Relaxed structures: P21/m MoTe2(001) on Fd-3m LuIr2(100)

5 cells of MoTe2(001) on 4 of LuIr2(100), with [1-10] along [001]; the film is strained by +5.0% and −5.0% in the plane and +0.5% along its normal. The learned potential PET-MAD placed the film on the substrate, for up to three pairs of terminations. DFT then relaxed up to 6 Å on each side of the interface, with the rest of the substrate held and the rest of the film rigid, and the same atoms of each slab alone.

The interface (56 Ir, 28 Lu, 20 Mo and 40 Te atoms), relaxed in r2SCAN+rVV10:
144
Lattice="5.2542 5.2542 0 -10.5085 10.5085 0 0 0 38.4" pbc="T T F"
Lu -0.013 2.625 6.75
Lu -5.267 7.879 6.75
Lu -0.013 7.879 6.75
Lu -5.267 13.133 6.75
Ir -2.623 4.031 7.491
Ir 2.631 4.031 7.491
Ir -2.625 6.47 7.494
Ir 2.629 6.47 7.494
Ir -7.877 9.285 7.491
Ir -2.623 9.285 7.491
Ir -7.88 11.724 7.494
Ir -2.625 11.724 7.494
Lu -0.008 5.251 8.54
Lu 5.246 5.251 8.54
Lu -5.263 10.505 8.54
Lu -0.009 10.505 8.54
Ir -1.341 2.628 9.331
Ir 1.318 2.627 9.308
Ir -6.595 7.883 9.331
Ir -3.936 7.881 9.308
Ir -1.341 7.883 9.331
Ir 1.318 7.881 9.308
Ir -6.595 13.137 9.331
Ir -3.936 13.135 9.308
Lu -2.634 5.252 10.314
Lu 2.621 5.252 10.314
Lu -7.888 10.506 10.314
Lu -2.634 10.506 10.314
Ir 0.002 1.31 11.183
Ir 0.001 3.935 11.188
Ir -5.252 6.564 11.183
Ir 0.002 6.564 11.183
Ir -5.254 9.189 11.188
Ir 0.001 9.189 11.188
Ir -5.252 11.819 11.183
Ir -5.254 14.443 11.188
Lu -2.627 2.627 12.124
Lu 2.627 2.627 12.124
Lu -7.881 7.881 12.124
Lu -2.627 7.881 12.124
Ir -3.941 5.254 13.053
Ir -1.314 5.254 13.053
Ir 1.314 5.254 13.053
Ir 3.941 5.254 13.053
Ir -9.195 10.508 13.053
Ir -6.568 10.508 13.053
Ir -3.941 10.508 13.053
Ir -1.314 10.508 13.053
Lu 0.003 2.631 14.03
Lu -5.258 7.888 14.017
Lu -0.009 7.851 14.015
Lu -5.251 13.153 14.011
Ir -2.571 3.965 14.942
Ir 2.598 3.966 14.922
Ir 2.651 6.549 14.902
Ir -2.642 6.552 14.936
Ir -7.877 9.219 14.946
Ir -2.659 9.216 14.902
Ir -7.923 11.804 14.934
Ir -2.61 11.815 14.901
Lu -5.247 10.544 15.826
Lu -0.015 10.483 15.804
Lu 0.015 0.023 15.869
Lu -0.022 5.212 15.899
Ir 1.309 7.868 16.684
Ir -6.586 13.127 16.717
Ir -1.349 2.529 16.816
Ir 1.335 2.69 16.82
Ir -6.594 7.867 16.777
Ir -3.936 7.879 16.758
Ir -1.369 7.965 16.776
Ir -3.911 13.098 16.787
Lu -2.642 5.126 17.815
Lu 2.636 5.243 17.751
Lu -7.883 10.602 17.822
Lu -2.642 10.521 17.898
Ir -0.048 6.535 18.382
Ir -5.261 14.477 18.433
Ir -5.247 6.482 18.491
Ir 0.057 9.227 18.526
Ir -5.249 9.271 18.485
Ir 0.089 1.291 18.621
Ir -0.097 3.921 18.624
Ir -5.327 11.801 18.554
Te -2.096 6.797 20.514
Te 1.017 5.611 20.556
Te -8.313 8.851 20.557
Te 4.321 4.745 20.742
Te -5.176 7.87 20.667
Te -1.563 3.138 20.915
Te 1.587 1.887 21.059
Te 0.503 9.349 21.102
Te -2.595 10.416 21.117
Te -5.736 11.455 21.141
Mo 2.715 5.981 22.534
Mo -0.298 6.93 22.49
Mo 0.462 4.016 22.598
Mo -2.647 5.175 22.594
Mo -3.346 8.041 22.561
Mo -6.505 9.059 22.609
Mo -9.486 10.055 22.601
Mo -5.765 6.191 22.676
Mo -3.599 12.489 22.666
Mo -6.71 13.55 22.689
Te -0.299 1.636 24.005
Te 1.817 8.031 24.04
Te -1.263 9.035 24.107
Te -4.421 10.119 24.126
Te -7.542 11.183 24.141
Te 2.319 4.278 24.562
Te -0.825 5.283 24.571
Te -3.922 6.389 24.621
Te -7.079 7.402 24.674
Te -4.94 13.73 24.663
Te 3.144 6.64 27.694
Te -0.009 7.69 27.694
Te -3.162 8.741 27.694
Te -6.314 9.792 27.694
Te -9.467 10.843 27.694
Te 0.512 4.015 28.29
Te -2.641 5.066 28.29
Te -5.793 6.117 28.29
Te -3.691 12.422 28.29
Te -6.844 13.473 28.29
Mo 4.48 5.401 29.659
Mo 1.328 6.451 29.659
Mo -1.825 7.502 29.659
Mo -4.977 8.553 29.659
Mo -8.13 9.604 29.659
Mo 1.563 1.913 29.825
Mo -1.59 2.964 29.825
Mo 0.512 9.269 29.825
Mo -2.641 10.32 29.825
Mo -5.793 11.371 29.825
Te 2.371 4.342 31.221
Te -0.781 5.393 31.221
Te -3.934 6.444 31.221
Te -7.086 7.495 31.221
Te -4.985 13.8 31.221
Te -0.252 1.718 31.787
Te 1.85 8.024 31.787
Te -1.303 9.074 31.787
Te -4.455 10.125 31.787
Te -7.608 11.176 31.787

The strained slab of P21/m MoTe2(001) alone (20 Mo and 40 Te atoms), relaxed in r2SCAN+rVV10:
60
Lattice="5.2542 5.2542 0 -10.5085 10.5085 0 0 0 25.6" pbc="T T F"
Te 4.117 4.574 7.085
Te 0.964 5.624 7.085
Te -2.188 6.675 7.085
Te -5.341 7.727 7.086
Te -8.493 8.778 7.085
Te 1.468 1.894 7.603
Te -1.685 2.944 7.604
Te 0.415 9.25 7.605
Te -2.736 10.301 7.605
Te -5.889 11.352 7.604
Mo 2.773 5.804 9.057
Mo -0.379 6.854 9.057
Mo -3.531 7.905 9.057
Mo -6.684 8.958 9.057
Mo -9.837 10.008 9.057
Mo 0.418 3.989 9.168
Mo -2.736 5.041 9.168
Mo -5.889 6.093 9.168
Mo -3.785 12.397 9.168
Mo -6.94 13.448 9.168
Te -0.377 1.598 10.608
Te 1.725 7.904 10.607
Te -1.427 8.955 10.606
Te -4.579 10.006 10.606
Te -7.733 11.057 10.607
Te 2.224 4.159 11.142
Te -0.929 5.208 11.141
Te -4.081 6.26 11.141
Te -7.234 7.312 11.142
Te -5.132 13.617 11.141
Te 3.031 6.561 14.243
Te -0.121 7.612 14.243
Te -3.274 8.663 14.243
Te -6.426 9.714 14.243
Te -9.579 10.765 14.243
Te 0.4 3.937 14.839
Te -2.753 4.988 14.839
Te -5.905 6.039 14.839
Te -3.803 12.344 14.839
Te -6.956 13.395 14.839
Mo 4.368 5.322 16.209
Mo 1.216 6.373 16.209
Mo -1.937 7.424 16.209
Mo -5.089 8.475 16.209
Mo -8.242 9.526 16.209
Mo 1.451 1.835 16.374
Mo -1.702 2.886 16.374
Mo 0.4 9.191 16.374
Mo -2.753 10.242 16.374
Mo -5.905 11.293 16.374
Te 2.259 4.264 17.77
Te -0.893 5.315 17.77
Te -4.046 6.366 17.77
Te -7.198 7.416 17.77
Te -5.097 13.722 17.77
Te -0.364 1.64 18.336
Te 1.738 7.946 18.336
Te -1.415 8.996 18.336
Te -4.567 10.047 18.336
Te -7.72 11.098 18.336

The interface (56 Ir, 28 Lu, 20 Mo and 40 Te atoms), relaxed in r2SCAN+rVV10:
144
Lattice="5.2542 5.2542 0 -10.5085 10.5085 0 0 0 38.4" pbc="T T F"
Lu -0.013 2.625 6.746
Lu -5.267 7.879 6.746
Lu -0.013 7.879 6.746
Lu -5.267 13.133 6.746
Ir -2.623 4.031 7.487
Ir 2.631 4.031 7.487
Ir -2.625 6.47 7.49
Ir 2.629 6.47 7.49
Ir -7.877 9.285 7.487
Ir -2.623 9.285 7.487
Ir -7.88 11.724 7.49
Ir -2.625 11.724 7.49
Lu -0.008 5.251 8.535
Lu 5.246 5.251 8.535
Lu -5.263 10.505 8.535
Lu -0.009 10.505 8.535
Ir -1.341 2.628 9.327
Ir 1.318 2.627 9.304
Ir -6.595 7.883 9.327
Ir -3.936 7.881 9.304
Ir -1.341 7.883 9.327
Ir 1.318 7.881 9.304
Ir -6.595 13.137 9.327
Ir -3.936 13.135 9.304
Lu -2.634 5.252 10.31
Lu 2.621 5.252 10.31
Lu -7.888 10.506 10.31
Lu -2.634 10.506 10.31
Ir 0.002 1.31 11.179
Ir 0.001 3.935 11.184
Ir -5.252 6.564 11.179
Ir 0.002 6.564 11.179
Ir -5.254 9.189 11.184
Ir 0.001 9.189 11.184
Ir -5.252 11.819 11.179
Ir -5.254 14.443 11.184
Lu -2.627 2.627 12.12
Lu 2.627 2.627 12.12
Lu -7.881 7.881 12.12
Lu -2.627 7.881 12.12
Ir -3.941 5.254 13.049
Ir -1.314 5.254 13.049
Ir 1.314 5.254 13.049
Ir 3.941 5.254 13.049
Ir -9.195 10.508 13.049
Ir -6.568 10.508 13.049
Ir -3.941 10.508 13.049
Ir -1.314 10.508 13.049
Lu -0.001 2.622 14.021
Lu -5.255 7.884 14.016
Lu -0.004 7.861 14.004
Lu -5.244 13.154 14.014
Ir -2.586 3.96 14.928
Ir 2.602 3.965 14.911
Ir -2.635 6.55 14.945
Ir 2.638 6.551 14.911
Ir -7.88 9.213 14.933
Ir -2.656 9.202 14.892
Ir -7.895 11.803 14.905
Ir -2.599 11.802 14.9
Lu -5.248 10.538 15.825
Lu -0.018 10.482 15.809
Lu 0.021 0.023 15.879
Lu -0.019 5.235 15.873
Ir 1.329 7.919 16.72
Ir -6.576 13.163 16.699
Ir -1.33 2.553 16.813
Ir 1.349 2.622 16.768
Ir -6.583 7.894 16.752
Ir -3.919 7.91 16.787
Ir -1.344 7.925 16.776
Ir -3.89 13.045 16.785
Lu 2.626 5.282 17.721
Lu -2.626 5.169 17.811
Lu -7.884 10.613 17.827
Lu -2.627 10.485 17.895
Ir 0 6.563 18.435
Ir -5.207 14.504 18.401
Ir 0.014 4.016 18.483
Ir -5.271 6.481 18.458
Ir -5.277 9.265 18.524
Ir -5.338 11.781 18.529
Ir 0.05 9.213 18.566
Ir 0.094 1.387 18.67
Te 3.969 4.794 20.526
Te -8.637 8.895 20.504
Te -2.443 6.792 20.576
Te -5.556 7.798 20.658
Te 0.63 5.599 20.777
Te 1.295 2.025 21.006
Te -1.943 3.184 21.136
Te -2.884 10.485 21.11
Te -5.986 11.572 21.083
Te 0.236 9.443 21.177
Mo 2.281 4.391 22.539
Mo -7.39 7.614 22.541
Mo -5.199 13.984 22.466
Mo -0.78 1.112 22.626
Mo -1.33 5.561 22.63
Mo -4.253 6.586 22.611
Mo -8.09 10.474 22.605
Mo 1.208 7.311 22.727
Mo -1.905 8.405 22.68
Mo -4.965 9.468 22.668
Te 0.03 3.495 24.026
Te -7.301 12.868 24.045
Te -1.091 10.796 24.134
Te -4.227 11.888 24.093
Te -3.254 4.454 24.183
Te 2.656 6.055 24.607
Te -6.822 9.238 24.616
Te -9.935 10.341 24.564
Te -0.597 7.13 24.686
Te -3.692 8.227 24.682
Te 1.316 2.196 27.74
Te -1.837 3.247 27.74
Te 0.265 9.552 27.74
Te -2.888 10.603 27.74
Te -6.04 11.654 27.74
Te 3.939 4.808 28.333
Te 0.786 5.859 28.333
Te -2.366 6.91 28.333
Te -5.519 7.961 28.333
Te -8.671 9.011 28.333
Mo -0.025 3.431 29.708
Mo -3.178 4.482 29.708
Mo -1.076 10.787 29.708
Mo -4.229 11.838 29.708
Mo -7.381 12.889 29.708
Mo 2.889 6.919 29.866
Mo -0.264 7.97 29.866
Mo -3.416 9.021 29.866
Mo -6.569 10.072 29.866
Mo -9.721 11.123 29.866
Te 2.076 4.489 31.268
Te -1.077 5.54 31.268
Te -4.229 6.591 31.268
Te -7.382 7.641 31.268
Te -5.28 13.947 31.268
Te -0.549 1.856 31.827
Te 1.552 8.161 31.827
Te -1.6 9.212 31.827
Te -4.753 10.263 31.827
Te -7.905 11.314 31.827

The strained slab of P21/m MoTe2(001) alone (20 Mo and 40 Te atoms), relaxed in r2SCAN+rVV10:
60
Lattice="5.2542 5.2542 0 -10.5085 10.5085 0 0 0 25.6" pbc="T T F"
Te 3.898 4.57 7.162
Te 0.746 5.621 7.162
Te -2.407 6.671 7.162
Te -5.56 7.722 7.162
Te -8.712 8.773 7.162
Te 1.287 1.976 7.69
Te -1.866 3.026 7.69
Te 0.236 9.332 7.69
Te -2.917 10.382 7.69
Te -6.069 11.433 7.69
Mo 2.088 4.381 9.128
Mo -1.065 5.432 9.128
Mo -4.217 6.483 9.128
Mo -7.37 7.534 9.128
Mo -5.268 13.839 9.128
Mo -0.818 0.938 9.259
Mo 1.283 7.243 9.259
Mo -1.869 8.294 9.259
Mo -5.022 9.345 9.259
Mo -8.174 10.395 9.259
Te -0.016 3.346 10.687
Te -3.169 4.397 10.687
Te -1.067 10.702 10.687
Te -4.22 11.753 10.687
Te -7.372 12.804 10.687
Te 2.622 5.994 11.226
Te -0.531 7.044 11.226
Te -3.684 8.095 11.226
Te -6.836 9.146 11.226
Te -9.989 10.197 11.226
Te 1.302 2.079 14.244
Te -1.85 3.13 14.244
Te 0.251 9.435 14.244
Te -2.901 10.486 14.244
Te -6.054 11.536 14.244
Te 3.926 4.691 14.837
Te 0.773 5.742 14.837
Te -2.38 6.792 14.837
Te -5.532 7.843 14.837
Te -8.685 8.894 14.837
Mo -0.039 3.313 16.212
Mo -3.191 4.364 16.212
Mo -1.089 10.669 16.212
Mo -4.242 11.72 16.212
Mo -7.394 12.771 16.212
Mo 2.875 6.802 16.37
Mo -0.277 7.853 16.37
Mo -3.43 8.904 16.37
Mo -6.582 9.954 16.37
Mo -9.735 11.005 16.37
Te 2.062 4.372 17.773
Te -1.09 5.422 17.773
Te -4.243 6.473 17.773
Te -7.395 7.524 17.773
Te -5.294 13.829 17.773
Te -0.563 1.739 18.332
Te 1.539 8.044 18.332
Te -1.613 9.095 18.332
Te -4.766 10.146 18.332
Te -7.919 11.196 18.332

The interface (56 Ir, 28 Lu, 20 Mo and 40 Te atoms), relaxed in r2SCAN+rVV10:
144
Lattice="5.2542 5.2542 0 -10.5085 10.5085 0 0 0 38.4" pbc="T T F"
Ir -2.622 6.09 6.769
Ir 2.632 6.09 6.769
Ir -7.876 11.345 6.769
Ir -2.622 11.345 6.769
Lu 0 5.191 7.364
Lu -5.254 10.446 7.364
Lu 0 10.446 7.364
Lu -5.254 15.7 7.364
Ir -1.367 2.583 8.243
Ir 1.376 2.581 8.242
Ir -6.622 7.837 8.243
Ir -3.878 7.835 8.242
Ir -1.367 7.837 8.243
Ir 1.376 7.835 8.242
Ir -6.622 13.092 8.243
Ir -3.878 13.089 8.242
Lu -2.625 5.152 9.208
Lu 2.629 5.152 9.208
Lu -7.88 10.406 9.208
Lu -2.625 10.406 9.208
Ir 0.004 3.95 10.025
Ir -5.25 9.205 10.025
Ir 0.004 9.205 10.025
Ir -5.25 14.459 10.025
Ir 0.004 1.331 10.075
Ir -5.25 6.585 10.075
Ir 0.004 6.586 10.075
Ir -5.25 11.84 10.075
Lu -2.625 7.843 11.005
Lu 2.629 7.843 11.005
Lu -7.879 13.098 11.005
Lu -2.625 13.098 11.005
Ir -3.941 5.254 11.928
Ir -1.314 5.254 11.928
Ir 1.314 5.254 11.928
Ir 3.941 5.254 11.928
Ir -9.195 10.508 11.928
Ir -6.568 10.508 11.928
Ir -3.941 10.508 11.928
Ir -1.314 10.508 11.928
Lu 0 2.627 12.857
Lu -5.254 7.881 12.857
Lu 0 7.881 12.857
Lu -5.254 13.136 12.857
Ir -7.888 9.177 13.714
Ir -2.678 3.924 13.831
Ir 2.61 3.914 13.754
Ir -2.621 6.544 13.772
Ir 2.63 6.55 13.77
Ir -2.625 9.176 13.803
Ir -7.801 11.8 13.828
Ir -2.654 11.797 13.795
Lu 0.008 5.224 14.732
Lu -10.449 10.528 14.688
Lu -5.219 10.529 14.738
Lu -0.001 10.491 14.716
Ir 1.325 2.621 15.635
Ir -6.585 7.977 15.586
Ir -3.912 13.197 15.629
Ir -1.314 2.596 15.665
Ir -1.358 7.748 15.68
Ir -3.955 7.841 15.652
Ir 1.283 7.797 15.696
Ir -6.539 13.224 15.711
Lu 2.703 5.254 16.431
Lu -2.595 10.449 16.545
Lu -7.818 10.608 16.549
Lu -2.568 5.205 16.568
Ir 0.045 1.28 17.443
Ir 0.103 4.005 17.42
Ir -5.321 6.507 17.366
Ir 0.011 9.201 17.386
Ir -5.132 11.835 17.447
Ir -5.302 9.229 17.456
Ir -5.122 14.562 17.497
Ir -0.143 6.584 17.668
Lu -7.775 7.937 18.237
Lu -2.866 7.774 18.413
Lu 2.655 7.833 18.359
Lu -7.676 13.229 18.438
Ir 1.861 5.278 18.937
Ir -3.932 5.215 19.095
Ir -3.688 10.467 19.207
Ir -6.539 10.689 19.341
Te -9.023 10.251 20.159
Te -0.53 6.208 20.411
Te 0.313 2.935 20.524
Te -1.452 9.42 20.519
Te -2.737 12.37 20.965
Te 3.163 5.569 21.123
Te -6.333 12.931 21.118
Te -3.088 3.674 21.176
Te -4.083 6.734 21.284
Te -5.166 9.701 21.414
Mo 0.332 0.982 22.4
Mo -0.758 4.52 22.472
Mo -1.713 7.537 22.52
Mo 2.016 3.506 22.571
Mo 1.1 6.697 22.563
Mo -7.355 10.789 22.588
Mo -4.013 14.004 22.56
Mo 0.044 9.958 22.745
Mo -2.731 10.355 22.73
Mo -6.263 7.626 22.854
Te -1.704 2.238 23.953
Te -4.906 11.704 24.06
Te -6.113 14.827 24.064
Te -2.738 5.429 24.166
Te -3.821 8.423 24.257
Te -8.643 12.173 24.503
Te 0.873 4.883 24.554
Te -0.064 8.015 24.596
Te -7.615 9.075 24.661
Te -1.246 11.094 24.815
Te -3.052 3.52 27.748
Te 3.253 5.622 27.748
Te -4.103 6.673 27.748
Te -5.153 9.825 27.748
Te -6.204 12.978 27.748
Te 0.611 2.991 28.341
Te -0.44 6.143 28.341
Te -1.491 9.296 28.341
Te -8.847 10.347 28.341
Te -2.541 12.448 28.341
Mo -1.817 2.179 29.716
Mo -2.868 5.332 29.716
Mo -3.919 8.484 29.716
Mo -4.97 11.637 29.716
Mo -6.02 14.79 29.716
Mo 1.671 5.093 29.873
Mo -5.684 6.144 29.873
Mo 0.621 8.246 29.873
Mo -6.735 9.296 29.873
Mo -7.786 12.449 29.873
Te 0.292 1.127 31.276
Te -0.759 4.28 31.276
Te -1.81 7.433 31.276
Te -2.861 10.585 31.276
Te -3.912 13.738 31.276
Te 2.913 3.757 31.835
Te -4.443 4.808 31.835
Te 1.862 6.91 31.835
Te -5.494 7.96 31.835
Te -6.544 11.113 31.835
